Relaxed structures from a DFT study of the etch step (*O)2SiF2 + HF(g) + H2O(g) → (*O)SiF3 + *OH + H2O(g) (HF breaking the Si-O back bond, with H2O as the proton's relay) on α-quartz SiO2(0001) with 9.7 geminal silanols per nm²

They can include metastable forms and reference structures, such as a clean host or a free molecule. Learned potentials proposed many of the starting structures, and made any amorphous part.

A slab (F3H29O83Si35), relaxed in r2SCAN+rVV10 with the first 56 atoms held:
150
Lattice="12.8783 0 0 -6.4392 11.153 0 0 0 25" pbc="T T F"
O 4.898 0.035 6
H 0.004 0.703 6.009
O 0.299 1.628 6
H 8.283 2.296 6.009
O 8.578 3.221 6
H 3.683 3.89 6.009
O 3.978 4.815 6
H -0.916 5.483 6.009
O -0.621 6.408 6
H 7.363 7.076 6.009
O 7.658 8.001 6
H 2.764 8.669 6.009
O 3.058 9.595 6
H -1.836 10.263 6.009
H 6.634 0.006 6.192
H 2.035 1.599 6.192
H 10.314 3.192 6.192
H 5.714 4.786 6.192
H 1.115 6.379 6.192
H -3.484 7.972 6.192
H 4.794 9.565 6.192
O 7.541 0.274 6.441
O 2.942 1.867 6.441
O -1.658 3.46 6.441
O 6.621 5.053 6.441
O 2.022 6.647 6.441
O -2.578 8.24 6.441
O 5.701 9.833 6.441
Si 4.106 0.968 7.098
Si -0.493 2.562 7.098
Si 7.786 4.155 7.098
Si 3.187 5.748 7.098
Si -1.413 7.341 7.098
Si 6.866 8.935 7.098
Si 2.267 10.528 7.098
O 9.677 0.513 7.697
O 5.077 2.107 7.697
O 0.478 3.7 7.697
O 8.757 5.293 7.697
O 4.157 6.887 7.697
O -0.442 8.48 7.697
O -5.042 10.073 7.697
O -0.869 1.538 8.291
O 7.41 3.131 8.291
O 2.81 4.724 8.291
O -1.789 6.317 8.291
O 6.49 7.911 8.291
O 1.891 9.504 8.291
O -2.709 11.097 8.291
Si 10.744 0.739 8.89
Si 6.144 2.333 8.89
Si 1.545 3.926 8.89
Si -3.054 5.519 8.89
Si 5.225 7.113 8.89
Si 0.625 8.706 8.89
Si -3.974 10.299 8.89
O 6.638 0.912 9.466
O 2.029 2.515 9.501
O 10.295 4.103 9.495
O 5.695 5.691 9.483
O 1.081 7.288 9.502
O -3.496 8.885 9.492
O 4.799 10.472 9.466
O 10.055 1.568 10.088
O 5.467 3.158 10.1
O 0.853 4.766 10.09
O 9.149 6.37 10.097
O 4.537 7.944 10.089
O -0.063 9.54 10.088
O -4.653 11.135 10.094
Si 1.733 1.474 10.701
Si 10.009 3.059 10.697
Si 5.42 4.657 10.693
Si 0.814 6.254 10.715
Si -3.761 7.862 10.715
Si 4.488 9.445 10.673
Si -0.102 11.038 10.674
O 4.866 0.119 11.295
O 0.267 1.68 11.341
O 8.542 3.266 11.342
O 3.02 9.687 11.292
O 3.96 4.849 11.354
O -0.618 6.471 11.434
O 7.678 8.113 11.411
O 7.438 0.109 11.833
O -1.744 3.274 11.835
O 6.555 4.898 11.818
O 1.97 6.479 11.824
O -2.616 8.105 11.834
O 5.6 9.667 11.823
O 2.851 1.685 11.858
Si 2.331 10.59 12.444
Si 4.178 0.997 12.458
Si -0.443 2.58 12.484
Si 7.852 4.198 12.468
Si 3.261 5.779 12.478
Si -1.342 7.411 12.543
Si 6.895 9.011 12.508
O 9.807 0.562 12.944
O 5.225 2.073 13.028
O 0.625 3.682 12.984
O 8.937 5.279 12.97
O 4.34 6.856 12.994
O -4.999 10.184 13.049
O -0.29 8.501 13.09
O 3.773 0.047 13.715
O 1.952 9.692 13.726
O -0.855 1.699 13.771
O 7.405 3.353 13.769
O 2.811 4.918 13.773
O -1.849 6.582 13.836
O 6.473 8.143 13.798
Si -3.942 10.393 14.228
Si 10.741 0.826 14.251
Si 6.181 2.435 14.291
Si 1.54 4.052 14.264
Si -3.016 5.554 14.277
Si 5.253 7.203 14.29
Si 0.72 8.832 14.322
O -2.153 4.306 14.849
F -3.469 9.022 14.84
O 6.044 5.949 14.948
O 4.937 10.67 14.918
O 6.945 1.203 14.993
O 2.276 2.783 14.975
O 1.443 7.539 14.98
H 10.313 3.457 15.12
H 4.492 9.837 15.144
H 6.586 0.317 15.223
H -0.336 4.748 15.238
H 5.632 5.091 15.174
H 7.915 6.115 15.247
H 1 6.694 15.193
H 8.913 1.594 15.294
O 9.871 1.769 15.273
H 4.32 3.159 15.307
O 5.274 3.339 15.313
O 0.623 4.932 15.286
H 3.357 7.807 15.313
O 4.31 8.013 15.345
F 1.831 0.022 15.431
H 1.768 2.075 15.383
O 8.875 6.155 15.428
O -0.04 9.779 15.399
H -0.522 9.352 16.146
H -3.683 7.179 16.766
F -1.187 8.538 17.341
H -2.14 8.231 17.41
O -3.474 7.765 17.529
H -4.096 8.496 17.473

A slab (F3H29O83Si35), relaxed in r2SCAN+rVV10 with the first 56 atoms held:
150
Lattice="12.8783 0 0 -6.4392 11.153 0 0 0 25" pbc="T T F"
O 4.898 0.035 6
H 0.004 0.703 6.009
O 0.299 1.628 6
H 8.283 2.296 6.009
O 8.578 3.221 6
H 3.683 3.89 6.009
O 3.978 4.815 6
H -0.916 5.483 6.009
O -0.621 6.408 6
H 7.363 7.076 6.009
O 7.658 8.001 6
H 2.764 8.669 6.009
O 3.058 9.595 6
H -1.836 10.263 6.009
H 6.634 0.006 6.192
H 2.035 1.599 6.192
H 10.314 3.192 6.192
H 5.714 4.786 6.192
H 1.115 6.379 6.192
H -3.484 7.972 6.192
H 4.794 9.565 6.192
O 7.541 0.274 6.441
O 2.942 1.867 6.441
O -1.658 3.46 6.441
O 6.621 5.053 6.441
O 2.022 6.647 6.441
O -2.578 8.24 6.441
O 5.701 9.833 6.441
Si 4.106 0.968 7.098
Si -0.493 2.562 7.098
Si 7.786 4.155 7.098
Si 3.187 5.748 7.098
Si -1.413 7.341 7.098
Si 6.866 8.935 7.098
Si 2.267 10.528 7.098
O 9.677 0.513 7.697
O 5.077 2.107 7.697
O 0.478 3.7 7.697
O 8.757 5.293 7.697
O 4.157 6.887 7.697
O -0.442 8.48 7.697
O -5.042 10.073 7.697
O -0.869 1.538 8.291
O 7.41 3.131 8.291
O 2.81 4.724 8.291
O -1.789 6.317 8.291
O 6.49 7.911 8.291
O 1.891 9.504 8.291
O -2.709 11.097 8.291
Si 10.744 0.739 8.89
Si 6.144 2.333 8.89
Si 1.545 3.926 8.89
Si -3.054 5.519 8.89
Si 5.225 7.113 8.89
Si 0.625 8.706 8.89
Si -3.974 10.299 8.89
O 4.798 10.467 9.449
O 6.633 0.912 9.469
O 2.037 2.522 9.513
O 10.301 4.096 9.472
O 5.684 5.688 9.484
O 1.108 7.307 9.538
O -3.501 8.882 9.487
O 10.038 1.562 10.082
O 5.479 3.16 10.106
O 0.849 4.776 10.08
O 9.148 6.363 10.099
O 4.533 7.942 10.091
O -0.067 9.544 10.084
O -4.652 11.137 10.092
Si 1.73 1.472 10.705
Si 9.987 3.06 10.673
Si 5.425 4.658 10.699
Si 0.82 6.252 10.734
Si -3.769 7.86 10.712
Si 4.481 9.449 10.66
Si -0.11 11.038 10.676
O 4.857 0.113 11.299
O 0.254 1.684 11.322
O 8.524 3.302 11.304
O 3.014 9.701 11.279
O 3.968 4.824 11.378
O -0.615 6.496 11.433
O 7.662 8.109 11.393
O 7.429 0.115 11.839
O -1.78 3.266 11.821
O 6.554 4.927 11.825
O -2.627 8.109 11.827
O 5.592 9.682 11.802
O 2.837 1.671 11.878
O 1.954 6.407 11.887
Si 2.334 10.603 12.436
Si 4.158 0.963 12.475
Si -0.471 2.587 12.452
Si 7.865 4.229 12.455
Si 3.255 5.707 12.527
Si -1.354 7.421 12.544
Si 6.887 9.021 12.485
O 9.8 0.583 12.941
O 0.574 3.723 12.925
O 5.208 2.046 13.047
O 8.948 5.293 12.983
O -5.002 10.192 13.01
O 4.307 6.78 13.087
O -0.322 8.535 13.097
O 3.757 0.011 13.725
O 7.412 3.338 13.723
O 1.963 9.698 13.716
O -0.846 1.709 13.757
O 2.827 4.765 13.8
O -1.84 6.585 13.83
O 6.439 8.161 13.767
Si 10.746 0.837 14.245
Si 1.44 4.042 14.246
Si -3.954 10.323 14.222
Si 6.172 2.475 14.276
Si -3 5.554 14.303
Si 5.249 7.233 14.331
Si 0.699 8.881 14.311
F -3.519 8.898 14.703
H 4.361 3.637 14.821
O -2.083 4.297 14.79
O 4.95 10.682 14.895
O 1.928 2.685 15.016
O 6.077 6.039 15.042
O 1.392 7.6 15.014
H 1.291 1.963 15.084
H 10.381 3.475 15.125
H 6.626 0.373 15.225
O 6.867 1.333 15.16
O 5.213 3.429 15.235
H -0.379 4.843 15.199
O 0.584 5.038 15.204
H 0.96 6.732 15.159
H 4.516 9.85 15.153
H 8.939 1.633 15.332
O 9.897 1.779 15.282
H 5.708 5.179 15.301
H 3.339 7.878 15.31
H 8.02 6.228 15.364
O 4.293 8.074 15.352
O 0.004 9.916 15.35
F -4.665 11.087 15.406
O 8.961 6.058 15.518
H -0.867 9.835 15.791
H 3.089 1.922 16.432
F -2.227 10.39 16.591
H 4.562 2.186 16.722
H 4.079 0.208 16.772
O 3.826 1.611 16.981

A slab (F3H29O83Si35), relaxed in r2SCAN+rVV10 with the first 56 atoms held:
150
Lattice="12.8783 0 0 -6.4392 11.153 0 0 0 25" pbc="T T F"
O 4.898 0.035 6
H 0.004 0.703 6.009
O 0.299 1.628 6
H 8.283 2.296 6.009
O 8.578 3.221 6
H 3.683 3.89 6.009
O 3.978 4.815 6
H -0.916 5.483 6.009
O -0.621 6.408 6
H 7.363 7.076 6.009
O 7.658 8.001 6
H 2.764 8.669 6.009
O 3.058 9.595 6
H -1.836 10.263 6.009
H 6.634 0.006 6.192
H 2.035 1.599 6.192
H 10.314 3.192 6.192
H 5.714 4.786 6.192
H 1.115 6.379 6.192
H -3.484 7.972 6.192
H 4.794 9.565 6.192
O 7.541 0.274 6.441
O 2.942 1.867 6.441
O -1.658 3.46 6.441
O 6.621 5.053 6.441
O 2.022 6.647 6.441
O -2.578 8.24 6.441
O 5.701 9.833 6.441
Si 4.106 0.968 7.098
Si -0.493 2.562 7.098
Si 7.786 4.155 7.098
Si 3.187 5.748 7.098
Si -1.413 7.341 7.098
Si 6.866 8.935 7.098
Si 2.267 10.528 7.098
O 9.677 0.513 7.697
O 5.077 2.107 7.697
O 0.478 3.7 7.697
O 8.757 5.293 7.697
O 4.157 6.887 7.697
O -0.442 8.48 7.697
O -5.042 10.073 7.697
O -0.869 1.538 8.291
O 7.41 3.131 8.291
O 2.81 4.724 8.291
O -1.789 6.317 8.291
O 6.49 7.911 8.291
O 1.891 9.504 8.291
O -2.709 11.097 8.291
Si 10.744 0.739 8.89
Si 6.144 2.333 8.89
Si 1.545 3.926 8.89
Si -3.054 5.519 8.89
Si 5.225 7.113 8.89
Si 0.625 8.706 8.89
Si -3.974 10.299 8.89
O 6.636 0.915 9.471
O 2.057 2.533 9.524
O 10.323 4.098 9.461
O 5.686 5.689 9.488
O 1.09 7.3 9.527
O -3.507 8.88 9.49
O 4.805 10.474 9.465
O 10.025 1.562 10.072
O 5.473 3.157 10.107
O 0.824 4.77 10.068
O 9.147 6.358 10.099
O 4.526 7.941 10.082
O -0.066 9.556 10.087
O -4.632 11.147 10.099
Si 1.756 1.482 10.718
Si 9.982 3.062 10.651
Si 5.401 4.657 10.697
Si 0.783 6.245 10.717
Si -3.783 7.855 10.711
Si 4.474 9.441 10.661
Si -0.093 11.05 10.69
O 8.506 3.331 11.239
O 0.272 1.701 11.316
O 3.001 9.685 11.263
O 4.905 0.172 11.363
O 3.934 4.828 11.35
O -0.658 6.491 11.405
O 7.639 8.088 11.376
O 7.46 0.128 11.839
O -1.807 3.241 11.823
O 6.516 4.91 11.842
O -2.654 8.105 11.841
O 5.57 9.648 11.825
O 2.854 1.678 11.903
O 1.909 6.408 11.869
Si -0.473 2.595 12.439
Si 7.854 4.222 12.419
Si 2.345 10.582 12.438
Si 4.16 0.974 12.547
Si 3.211 5.706 12.5
Si -1.379 7.401 12.54
Si 6.866 8.975 12.492
O 9.844 0.53 12.942
O 0.53 3.767 12.906
O 8.928 5.29 12.96
O 4.244 6.817 13.023
O -5.028 10.141 13.027
O -0.338 8.501 13.103
O 5.152 2.048 13.249
O -0.813 1.694 13.742
O 7.47 3.275 13.666
O 1.959 9.655 13.698
O -2.707 11.107 13.73
O 2.792 4.781 13.776
O -1.856 6.549 13.821
O 6.436 8.074 13.759
Si 10.8 0.794 14.234
Si 1.427 4.038 14.223
Si -3.975 10.269 14.234
Si 6.336 2.341 14.307
Si -3.013 5.511 14.281
Si 5.187 7.196 14.284
Si 0.71 8.822 14.299
F -3.539 8.839 14.706
O -2.11 4.249 14.766
O 7.162 1.109 14.924
O 1.837 2.629 14.941
O 5.027 10.643 14.872
H 1.136 1.963 14.964
O 5.916 5.92 14.969
O 1.42 7.539 14.977
H 6.823 0.199 15.149
H 10.361 3.419 15.09
H 5.45 5.092 15.144
H 0.987 6.675 15.147
H 4.579 9.82 15.138
H -0.373 4.82 15.226
O 0.587 5.015 15.223
H 8.978 1.516 15.275
O 9.935 1.708 15.282
H 8.034 6.264 15.323
H 3.322 7.871 15.302
O 4.278 8.064 15.323
O 0.036 9.832 15.38
F -4.687 11.016 15.425
O 5.614 3.189 15.544
O 8.936 5.978 15.512
H -0.858 9.808 15.781
H 6.234 3.412 16.249
H 2.935 1.843 16.263
H 4.413 2.168 16.437
F -2.21 10.39 16.551
H 4.024 0.218 16.664
O 3.713 1.59 16.789

A slab (F3H27O82Si35), relaxed in r2SCAN+rVV10 with the first 56 atoms held:
147
Lattice="12.8783 0 0 -6.4392 11.153 0 0 0 25" pbc="T T F"
O 4.898 0.035 6
H 0.004 0.703 6.009
O 0.299 1.628 6
H 8.283 2.296 6.009
O 8.578 3.221 6
H 3.683 3.89 6.009
O 3.978 4.815 6
H -0.916 5.483 6.009
O -0.621 6.408 6
H 7.363 7.076 6.009
O 7.658 8.001 6
H 2.764 8.669 6.009
O 3.058 9.595 6
H -1.836 10.263 6.009
H 6.634 0.006 6.192
H 2.035 1.599 6.192
H 10.314 3.192 6.192
H 5.714 4.786 6.192
H 1.115 6.379 6.192
H -3.484 7.972 6.192
H 4.794 9.565 6.192
O 7.541 0.274 6.441
O 2.942 1.867 6.441
O -1.658 3.46 6.441
O 6.621 5.053 6.441
O 2.022 6.647 6.441
O -2.578 8.24 6.441
O 5.701 9.833 6.441
Si 4.106 0.968 7.098
Si -0.493 2.562 7.098
Si 7.786 4.155 7.098
Si 3.187 5.748 7.098
Si -1.413 7.341 7.098
Si 6.866 8.935 7.098
Si 2.267 10.528 7.098
O 9.677 0.513 7.697
O 5.077 2.107 7.697
O 0.478 3.7 7.697
O 8.757 5.293 7.697
O 4.157 6.887 7.697
O -0.442 8.48 7.697
O -5.042 10.073 7.697
O -0.869 1.538 8.291
O 7.41 3.131 8.291
O 2.81 4.724 8.291
O -1.789 6.317 8.291
O 6.49 7.911 8.291
O 1.891 9.504 8.291
O -2.709 11.097 8.291
Si 10.744 0.739 8.89
Si 6.144 2.333 8.89
Si 1.545 3.926 8.89
Si -3.054 5.519 8.89
Si 5.225 7.113 8.89
Si 0.625 8.706 8.89
Si -3.974 10.299 8.89
O 6.628 0.912 9.48
O 2.05 2.524 9.513
O 10.297 4.107 9.5
O 5.704 5.694 9.479
O 1.086 7.291 9.506
O -3.483 8.889 9.484
O 4.796 10.469 9.463
O 10.05 1.57 10.085
O 5.48 3.163 10.103
O 0.856 4.765 10.09
O 9.141 6.385 10.094
O 4.503 7.933 10.073
O -0.067 9.538 10.088
O -4.655 11.138 10.087
Si 1.742 1.471 10.702
Si 9.999 3.06 10.697
Si 5.436 4.663 10.693
Si 0.831 6.251 10.718
Si -3.738 7.88 10.721
Si 4.443 9.433 10.651
Si -0.127 11.032 10.68
O 2.963 9.698 11.233
O 4.838 0.102 11.297
O 0.262 1.693 11.306
O 8.538 3.278 11.342
O 3.976 4.846 11.355
O -0.589 6.457 11.455
O 7.74 8.217 11.459
O -1.758 3.268 11.843
O 6.571 4.926 11.812
O 1.988 6.472 11.826
O -2.566 8.099 11.809
O 5.516 9.611 11.832
O 7.396 0.094 11.862
O 2.829 1.652 11.894
Si 2.313 10.581 12.421
Si 4.152 0.948 12.486
Si -0.446 2.578 12.46
Si 7.859 4.218 12.475
Si 3.275 5.765 12.484
Si 6.862 9.057 12.523
Si -1.33 7.391 12.553
O 9.791 0.554 12.916
O 0.617 3.666 12.986
O 8.953 5.277 12.995
O 4.335 6.846 13.016
O -5.203 10.382 13.046
O 5.196 2.032 13.057
O -0.3 8.498 13.129
H -5.814 11.046 13.403
O -0.822 1.619 13.714
O 7.385 3.353 13.749
O 1.998 9.651 13.704
O -2.638 11.121 13.729
O 2.821 4.877 13.761
O -1.834 6.569 13.843
O 6.477 8.14 13.787
Si 10.743 0.791 14.214
Si 6.184 2.422 14.286
Si 1.545 4.027 14.259
Si -2.989 5.527 14.308
Si 5.272 7.199 14.295
Si 0.777 8.787 14.305
F -3.71 8.828 14.536
O -2.072 4.264 14.784
Si -3.453 10.341 14.842
O 4.958 10.629 14.845
O 1.485 7.483 14.945
O 7 1.21 14.975
O 2.255 2.746 14.977
O 6.047 5.942 14.953
H 10.389 3.443 15.114
H 1.041 6.632 15.144
H 4.536 9.79 15.108
H 6.675 0.315 15.203
H -0.329 4.739 15.211
H 5.636 5.091 15.195
H 8.943 1.595 15.265
O 9.908 1.73 15.259
H 4.33 3.133 15.32
O 5.285 3.299 15.338
O 0.634 4.917 15.278
H 3.386 7.799 15.326
O 4.333 8.024 15.35
H 1.722 2.083 15.427
H 8.028 6.157 15.369
O 0.109 9.758 15.436
O 8.976 6.035 15.53
F -4.673 11.121 15.469
H -0.746 9.561 15.836
F -2.469 10.256 16.096

A slab (F3H27O82Si35), relaxed in r2SCAN+rVV10 with the first 56 atoms held:
147
Lattice="12.8783 0 0 -6.4392 11.153 0 0 0 25" pbc="T T F"
O 4.898 0.035 6
H 0.004 0.703 6.009
O 0.299 1.628 6
H 8.283 2.296 6.009
O 8.578 3.222 6
H 3.683 3.89 6.009
O 3.978 4.815 6
H -0.916 5.483 6.009
O -0.621 6.408 6
H 7.363 7.076 6.009
O 7.658 8.001 6
H 2.764 8.669 6.009
O 3.058 9.595 6
H -1.836 10.263 6.009
H 6.634 0.006 6.192
H 2.035 1.599 6.192
H 10.314 3.192 6.192
H 5.714 4.786 6.192
H 1.115 6.379 6.192
H -3.484 7.972 6.192
H 4.794 9.565 6.192
O 7.541 0.274 6.441
O 2.942 1.867 6.441
O -1.658 3.46 6.441
O 6.621 5.054 6.441
O 2.022 6.647 6.441
O -2.578 8.24 6.441
O 5.701 9.833 6.441
Si 4.106 0.968 7.098
Si -0.493 2.562 7.098
Si 7.786 4.155 7.098
Si 3.186 5.748 7.098
Si -1.413 7.342 7.098
Si 6.866 8.935 7.098
Si 2.267 10.528 7.098
O 9.677 0.514 7.697
O 5.077 2.107 7.697
O 0.478 3.7 7.697
O 8.757 5.293 7.697
O 4.157 6.887 7.697
O -0.442 8.48 7.697
O -5.042 10.073 7.697
O -0.869 1.538 8.291
O 7.41 3.131 8.291
O 2.81 4.724 8.291
O -1.789 6.317 8.291
O 6.49 7.911 8.291
O 1.891 9.504 8.291
O -2.709 11.097 8.291
Si 10.744 0.739 8.89
Si 6.144 2.333 8.89
Si 1.545 3.926 8.89
Si -3.054 5.519 8.89
Si 5.224 7.113 8.89
Si 0.625 8.706 8.89
Si -3.974 10.299 8.89
O 6.629 0.914 9.478
O 2.042 2.522 9.517
O 10.298 4.106 9.496
O 5.707 5.697 9.484
O 1.085 7.291 9.507
O -3.48 8.886 9.478
O 4.789 10.471 9.475
O 10.05 1.572 10.085
O 5.475 3.166 10.099
O 0.855 4.766 10.089
O 9.144 6.381 10.093
O 4.498 7.933 10.071
O -0.067 9.542 10.087
O -4.653 11.138 10.088
Si 1.739 1.468 10.708
Si 10.004 3.063 10.696
Si 5.434 4.664 10.695
Si 0.821 6.251 10.715
Si -3.747 7.878 10.712
Si 4.446 9.429 10.663
Si -0.119 11.036 10.682
O 4.852 0.114 11.312
O 0.262 1.689 11.318
O 8.545 3.283 11.348
O 2.968 9.685 11.26
O 3.973 4.856 11.353
O -0.611 6.453 11.434
O 7.715 8.191 11.423
O -1.75 3.274 11.837
O 6.567 4.919 11.819
O 1.972 6.473 11.832
O -2.587 8.105 11.813
O 5.519 9.601 11.843
O 7.412 0.107 11.853
O 2.834 1.662 11.893
Si 2.316 10.586 12.433
Si 4.178 1.001 12.476
Si -0.441 2.585 12.463
Si 7.867 4.228 12.476
Si 3.272 5.779 12.478
Si -1.335 7.4 12.532
Si 6.878 9.044 12.513
O 9.805 0.547 12.93
O 5.219 2.123 12.991
O 0.628 3.679 12.974
O 8.956 5.299 12.984
O 4.331 6.862 13.008
O -5.131 10.316 13.026
O -0.264 8.49 13.064
H -5.659 10.892 13.598
O -0.831 1.67 13.74
O 1.963 9.681 13.726
O 3.88 0.074 13.771
O 7.41 3.373 13.768
O 2.822 4.903 13.767
O -1.827 6.595 13.839
O 6.497 8.126 13.784
Si 10.753 0.81 14.226
Si 6.176 2.459 14.26
Si 1.539 4.057 14.252
Si -2.999 5.569 14.302
Si 5.273 7.208 14.287
Si 0.746 8.788 14.291
O -2.095 4.306 14.805
O 6.948 1.205 14.931
O 4.989 10.661 14.868
O 2.245 2.792 15.002
O 6.025 5.948 14.962
O 1.44 7.516 15.004
H 10.367 3.479 15.119
H 1.021 6.637 15.136
F -3.222 9.095 15.12
H 4.571 9.814 15.11
Si -3.167 10.655 15.111
H 6.545 0.369 15.223
H -0.347 4.775 15.185
H 5.61 5.095 15.191
H 8.932 1.598 15.255
O 9.895 1.739 15.266
H 4.316 3.151 15.308
O 5.271 3.321 15.319
O 0.615 4.959 15.252
H 8.003 6.192 15.345
H 3.391 7.834 15.313
O 4.338 8.055 15.332
H 1.701 2.121 15.428
O -0.05 9.72 15.385
F 1.847 0.08 15.481
O 8.958 6.122 15.498
H -0.331 9.327 16.214
F -2.27 11.114 16.324

A slab (F3H27O82Si35), relaxed in r2SCAN+rVV10 with the first 56 atoms held:
147
Lattice="12.8783 0 0 -6.4392 11.153 0 0 0 25" pbc="T T F"
O 4.898 0.035 6
H 0.004 0.703 6.009
O 0.299 1.628 6
H 8.283 2.296 6.009
O 8.578 3.221 6
H 3.683 3.89 6.009
O 3.978 4.815 6
H -0.916 5.483 6.009
O -0.621 6.408 6
H 7.363 7.076 6.009
O 7.658 8.001 6
H 2.764 8.669 6.009
O 3.058 9.595 6
H -1.836 10.263 6.009
H 6.634 0.006 6.192
H 2.035 1.599 6.192
H 10.314 3.192 6.192
H 5.714 4.786 6.192
H 1.115 6.379 6.192
H -3.484 7.972 6.192
H 4.794 9.565 6.192
O 7.541 0.274 6.441
O 2.942 1.867 6.441
O -1.658 3.46 6.441
O 6.621 5.053 6.441
O 2.022 6.647 6.441
O -2.578 8.24 6.441
O 5.701 9.833 6.441
Si 4.106 0.968 7.098
Si -0.493 2.562 7.098
Si 7.786 4.155 7.098
Si 3.187 5.748 7.098
Si -1.413 7.341 7.098
Si 6.866 8.935 7.098
Si 2.267 10.528 7.098
O 9.677 0.513 7.697
O 5.077 2.107 7.697
O 0.478 3.7 7.697
O 8.757 5.293 7.697
O 4.157 6.887 7.697
O -0.442 8.48 7.697
O -5.042 10.073 7.697
O -0.869 1.538 8.291
O 7.41 3.131 8.291
O 2.81 4.724 8.291
O -1.789 6.317 8.291
O 6.49 7.911 8.291
O 1.891 9.504 8.291
O -2.709 11.097 8.291
Si 10.744 0.739 8.89
Si 6.144 2.333 8.89
Si 1.545 3.926 8.89
Si -3.054 5.519 8.89
Si 5.225 7.113 8.89
Si 0.625 8.706 8.89
Si -3.974 10.299 8.89
O 6.612 0.915 9.493
O 2.022 2.504 9.479
O 10.292 4.105 9.497
O 5.69 5.689 9.475
O 1.08 7.287 9.509
O -3.471 8.88 9.455
O 4.802 10.486 9.503
O 10.029 1.571 10.074
O 5.462 3.17 10.087
O 0.835 4.75 10.08
O 9.142 6.378 10.088
O 4.573 7.953 10.106
O -0.063 9.542 10.088
O -4.627 11.126 10.117
Si 1.758 1.477 10.697
Si 9.994 3.058 10.693
Si 5.416 4.662 10.692
Si 0.78 6.235 10.7
Si -3.74 7.877 10.69
Si 4.527 9.448 10.711
Si -0.09 11.029 10.702
O 3.948 4.85 11.341
O 4.903 0.084 11.401
O 0.298 1.663 11.358
O 8.539 3.291 11.355
O -0.669 6.436 11.382
O 7.716 8.192 11.381
O 3.061 9.65 11.354
O 7.49 0.097 11.821
O 2.902 1.739 11.813
O -1.748 3.245 11.822
O 6.553 4.93 11.811
O 1.901 6.419 11.847
O -2.603 8.118 11.808
O 5.647 9.681 11.862
Si 4.243 1.111 12.452
Si -0.443 2.572 12.473
Si 7.869 4.264 12.464
Si 3.205 5.726 12.477
Si -1.341 7.399 12.498
Si 2.36 10.581 12.475
Si 6.895 8.93 12.551
O 5.33 2.249 12.849
O 8.962 5.349 12.934
O 9.847 0.542 12.97
O 0.594 3.707 12.958
O 4.204 6.838 13.035
O -0.242 8.475 12.988
O -5.047 9.947 13.43
O 6.434 7.878 13.664
O -0.832 1.716 13.784
O 7.44 3.46 13.803
O 2.801 4.825 13.765
O -1.82 6.619 13.827
O 1.942 9.715 13.776
O 3.877 0.366 13.857
Si 6.215 2.484 14.198
Si 10.781 0.826 14.273
Si 1.491 4.031 14.258
Si -3.027 5.628 14.275
Si 5.169 7.123 14.303
Si 0.681 8.834 14.269
H 3.293 0.917 14.397
O 6.983 1.206 14.819
O -2.18 4.353 14.83
O 5.021 10.687 14.936
O 2.163 2.72 14.977
O 5.865 5.871 15.036
O 1.389 7.578 15.003
Si -4.616 9.834 14.972
H 6.567 0.355 15.062
H 10.283 3.513 15.111
F -3.179 9.209 15.139
H 4.3 3.071 15.25
H -0.374 4.765 15.217
H 5.475 5.001 15.235
H 0.953 6.729 15.204
H -1.168 9.655 15.241
H 4.6 9.838 15.169
H 8.934 1.588 15.266
O 9.893 1.751 15.293
O 5.251 3.242 15.29
O 0.592 4.923 15.282
H 7.952 6.19 15.334
H 3.357 7.924 15.306
O 4.317 8.084 15.316
O -0.21 9.774 15.272
O 8.912 6.305 15.396
H 1.596 2.137 15.492
F 1.856 0.119 15.63
F 7.323 9.002 15.905
